Relaxed surfaces of GaAlCu2O4 (R-3m)

Miller indices refer to the conventional cell with roughly a = 2.9 Å, c = 34.1 Å. A slab's termination, or an adsorbate's site, needn't be the most stable one. Unless it was free, the lattice is the bulk crystal's, which may come from another functional.

A (10-14) slab (5 Al, 10 Cu, 5 Ga and 20 O atoms), relaxed in r2SCAN:
40
Lattice="2.905 0 0 0 11.8592 0 0 0 24.8649" pbc="T T F"
O 0 8.43 6.996
O 0 2.638 7.235
Cu 0 0.824 7.619
Ga 1.452 9.472 7.573
Cu 0 6.695 7.659
Al 1.452 3.585 7.806
O 0 10.837 7.937
O 0 4.89 8.152
O 1.452 9.196 9.494
O 1.452 3.354 9.626
Ga 0 10.434 9.946
Cu 1.452 7.429 10.043
Cu 1.452 1.556 10.066
Al 0 4.523 10.067
O 1.452 11.626 10.486
O 1.452 5.656 10.571
O 0 4.073 11.925
O 0 9.934 11.902
Cu 0 2.283 12.444
Al 1.452 5.218 12.432
Cu 0 8.153 12.421
Ga 1.452 11.148 12.432
O 0 6.363 12.94
O 0 0.502 12.963
O 1.452 4.78 14.294
O 1.452 10.669 14.378
Cu 1.452 3.007 14.821
Al 0 5.913 14.797
Cu 1.452 8.88 14.798
Ga 0 0.002 14.919
O 1.452 7.082 15.239
O 1.452 1.24 15.371
O 0 5.546 16.713
O 0 11.459 16.928
Al 1.452 6.851 17.059
Cu 0 3.741 17.206
Cu 0 9.612 17.246
Ga 1.452 0.964 17.292
O 0 7.798 17.63
O 0 2.006 17.869
